Relaxed surfaces of PaAu2Al (Fm-3m)

Miller indices refer to the conventional cell with roughly a = 6.8 Å. A slab's termination, or an adsorbate's site, needn't be the most stable one. Unless it was free, the lattice is the bulk crystal's, which may come from another functional.

A (110) slab (6 Al, 12 Au and 6 Pa atoms), relaxed in RPBE:
24
Lattice="8.5181 0 0 2.8394 8.031 0 0 0 20.418" pbc="T T F"
Au 2.337 4.669 7.348
Au 6.152 7.367 7.347
Au 5.818 1.108 7.779
Au 8.349 2.898 7.79
Al 2.848 2.01 7.896
Pa 5.395 4.399 7.916
Al 8.518 6.037 7.896
Pa 3.102 7.643 7.916
Al 7.092 2.008 9.999
Pa 4.267 0.011 10.209
Au 1.429 1.004 10.193
Au 4.246 3.019 10.209
Pa 9.927 4.013 10.204
Au 7.097 5.035 10.193
Au 9.935 7.02 10.209
Al 4.261 6.03 10.399
Pa 8.249 0.398 12.482
Al 2.835 2.005 12.51
Pa 5.959 3.636 12.482
Al 8.509 6.027 12.51
Au 3 5.138 12.609
Au 5.529 6.926 12.619
Au 5.196 0.668 13.062
Au 9.014 3.367 13.058

A (110) slab with H added as an adsorbate (6 Al, 12 Au, 1 H and 6 Pa atoms), relaxed in RPBE with the first 16 atoms held:
25
Lattice="8.5181 0 0 2.8394 8.031 0 0 0 20.418" pbc="T T F"
Au 2.337 4.669 6.098
Au 6.152 7.367 6.097
Au 5.818 1.108 6.529
Au 8.349 2.898 6.54
Al 2.848 2.01 6.646
Al 8.518 6.037 6.646
Pa 5.395 4.399 6.666
Pa 3.102 7.643 6.666
Al 7.092 2.008 8.749
Au 1.429 1.004 8.943
Au 7.097 5.035 8.943
Pa 4.267 0.011 8.959
Au 4.246 3.019 8.959
Pa 9.927 4.013 8.954
Au 9.935 7.02 8.959
Al 4.261 6.03 9.149
Al 2.835 2.005 11.246
Al 8.516 6.026 11.244
Pa 8.162 0.517 11.265
Pa 6.041 3.517 11.264
Au 3.058 5.176 11.361
Au 5.453 6.894 11.368
Au 5.026 0.544 11.769
Au 9.176 3.48 11.769
H 7.096 2.014 12.53
